Relaxed crystal structures

WRu3 (P-6m2), relaxed in r2SCAN:
{"group": "P-6m2", "cell": {"a": 2.737, "c": 8.707}, "sites": [["W", "1a", 0, 0, 0], ["Ru", "1b", 0, 0, 0.5], ["Ru", "2h", "1/3", "2/3", 0.2563]]}

VRu3 (P-3m1), relaxed in r2SCAN:
{"group": "P-3m1", "cell": {"a": 2.727, "c": 16.857}, "sites": [["Ru", "2d", "1/3", "2/3", 0.0649], ["V", "2d", "1/3", "2/3", 0.8139], ["Ru", "2d", "1/3", "2/3", 0.3115], ["Ru", "2d", "1/3", "2/3", 0.5619]]}

Ru3B (P-3m1), relaxed in r2SCAN:
{"group": "P-3m1", "cell": {"a": 2.782, "c": 14.136}, "sites": [["Ru", "2d", "1/3", "2/3", 0.076], ["B", "2d", "1/3", "2/3", 0.8245], ["Ru", "2d", "1/3", "2/3", 0.2762], ["Ru", "2d", "1/3", "2/3", 0.5734]]}

VRu3 (R-3m), relaxed in r2SCAN:
{"group": "R-3m", "cell": {"a": 2.725, "c": 50.394}, "sites": [["Ru", "6c", 0, 0, 0.3552], ["V", "6c", 0, 0, 0.2713], ["Ru", "6c", 0, 0, 0.1032], ["Ru", "6c", 0, 0, 0.1875]]}

VRu3 (C2/m), relaxed in r2SCAN:
{"group": "C2/m", "cell": {"a": 4.682, "b": 2.764, "c": 16.752, "beta": 86.69}, "sites": [["Ru", "4i", 0.1529, 0, 0.0661], ["V", "4i", 0.7018, 0, 0.1856], ["Ru", "4i", 0.3765, 0, 0.3088], ["Ru", "4i", 0.6823, 0, 0.4373]]}

Ru3Be (R-3m), relaxed in r2SCAN:
{"group": "R-3m", "cell": {"a": 2.691, "c": 47.798}, "sites": [["Ru", "6c", 0, 0, 0.3549], ["Be", "6c", 0, 0, 0.2722], ["Ru", "6c", 0, 0, 0.1003], ["Ru", "6c", 0, 0, 0.1888]]}

Ru3Zn (Pmma), relaxed in LDA:
{"group": "Pmma", "cell": {"a": 4.235, "b": 2.712, "c": 9.052}, "sites": [["Zn", "2e", 0.25, 0, 0.0849], ["Ru", "2f", 0.25, 0.5, 0.8356], ["Ru", "2f", 0.25, 0.5, 0.334], ["Ru", "2e", 0.25, 0, 0.5853]]}

Ru3Zn (Pbcm), relaxed in r2SCAN:
{"group": "Pbcm", "cell": {"a": 10.805, "b": 4.66, "c": 4.306}, "sites": [["Zn", "4d", 0.0647, 0.5825, 0.25], ["Ru", "4d", 0.19, 0.0835, 0.25], ["Ru", "4d", 0.3158, 0.5881, 0.25], ["Ru", "4d", 0.4381, 0.0832, 0.25]]}

Ru3Zn (C2/m), relaxed in r2SCAN:
{"group": "C2/m", "cell": {"a": 9.819, "b": 2.71, "c": 16.336, "beta": 93.06}, "sites": [["Zn", "4i", 0.6777, 0, 0.0542], ["Zn", "4i", 0.9472, 0, 0.0761], ["Ru", "4i", 0.2972, 0, 0.1803], ["Ru", "4i", 0.5708, 0, 0.199], ["Ru", "4i", 0.9226, 0, 0.3004], ["Ru", "4i", 0.1922, 0, 0.3222], ["Ru", "4i", 0.551, 0, 0.4275], ["Ru", "4i", 0.822, 0, 0.448]]}

Ru3Zn (P21/m), relaxed in r2SCAN:
{"group": "P2_1/m", "cell": {"a": 6.328, "b": 2.715, "c": 12.67, "beta": 94.22}, "sites": [["Zn", "2e", 0.1655, 0.25, 0.0445], ["Zn", "2e", 0.5884, 0.25, 0.0854], ["Ru", "2e", 0.6794, 0.25, 0.293], ["Ru", "2e", 0.0904, 0.25, 0.3284], ["Ru", "2e", 0.1634, 0.25, 0.539], ["Ru", "2e", 0.5801, 0.25, 0.5805], ["Ru", "2e", 0.6527, 0.25, 0.7863], ["Ru", "2e", 0.0787, 0.25, 0.8305]]}

Ru3Ga (Pmma), relaxed in LDA:
{"group": "Pmma", "cell": {"a": 4.243, "b": 2.788, "c": 8.863}, "sites": [["Ga", "2e", 0.25, 0, 0.0977], ["Ru", "2f", 0.25, 0.5, 0.8518], ["Ru", "2f", 0.25, 0.5, 0.3381], ["Ru", "2e", 0.25, 0, 0.5884]]}

Ru3Sn (Cmcm), relaxed in LDA:
{"group": "Cmcm", "cell": {"a": 2.872, "b": 19.333, "c": 4.269}, "sites": [["Sn", "4c", 0, 0.8018, 0.25], ["Ru", "4c", 0, 0.6561, 0.25], ["Ru", "4c", 0, 0.427, 0.25], ["Ru", "4c", 0, 0.04, 0.25]]}

Ru3Ga (C2/m), relaxed in LDA:
{"group": "C2/m", "cell": {"a": 9.931, "b": 2.73, "c": 9.449, "beta": 124.59}, "sites": [["Ga", "4i", 0.1474, 0, 0.0262], ["Ru", "4i", 0.6033, 0, 0.2276], ["Ru", "4i", 0.8962, 0, 0.2669], ["Ru", "4i", 0.3531, 0, 0.4746]]}

Ru3Ge (C2/m), relaxed in LDA:
{"group": "C2/m", "cell": {"a": 10.037, "b": 2.792, "c": 9.24, "beta": 125.08}, "sites": [["Ge", "4i", 0.152, 0, 0.0316], ["Ru", "4i", 0.6006, 0, 0.2158], ["Ru", "4i", 0.897, 0, 0.2644], ["Ru", "4i", 0.3508, 0, 0.4747]]}

Ru3Ga (C2/m), relaxed in r2SCAN:
{"group": "C2/m", "cell": {"a": 10.046, "b": 2.764, "c": 9.537, "beta": 124.62}, "sites": [["Ga", "4i", 0.1477, 0, 0.0264], ["Ru", "4i", 0.6032, 0, 0.2275], ["Ru", "4i", 0.8962, 0, 0.2671], ["Ru", "4i", 0.3531, 0, 0.4741]]}

Ru3Ga (P63/mmc), relaxed in r2SCAN:
{"group": "P6_3/mmc", "cell": {"a": 5.399, "c": 4.386}, "sites": [["Ga", "2c", "1/3", "2/3", 0.25], ["Ru", "6h", 0.8312, 0.6624, 0.25]]}

Ru3Ga (C2), relaxed in r2SCAN:
{"group": "C2", "cell": {"a": 8.122, "b": 4.686, "c": 17.332, "beta": 94.2}, "sites": [["Ru", "2a", 0, 0, 0], ["Ga", "4c", 0.3331, 0.001, 0.0001], ["Ru", "4c", 0.2636, 0.2451, 0.1227], ["Ga", "4c", 0.6008, 0.2549, 0.1309], ["Ga", "4c", 0.9377, 0.2415, 0.1309], ["Ru", "4c", 0.2958, 0.579, 0.2559], ["Ru", "4c", 0.6325, 0.5899, 0.2569], ["Ru", "4c", 0.9584, 0.5906, 0.2556], ["Ru", "4c", 0.3147, 0.2533, 0.377], ["Ru", "4c", 0.6473, 0.2525, 0.3758], ["Ru", "4c", 0.9806, 0.2531, 0.3761], ["Ru", "2b", 0, 0.5858, 0.5], ["Ru", "4c", 0.3334, 0.5865, 0.5001]]}
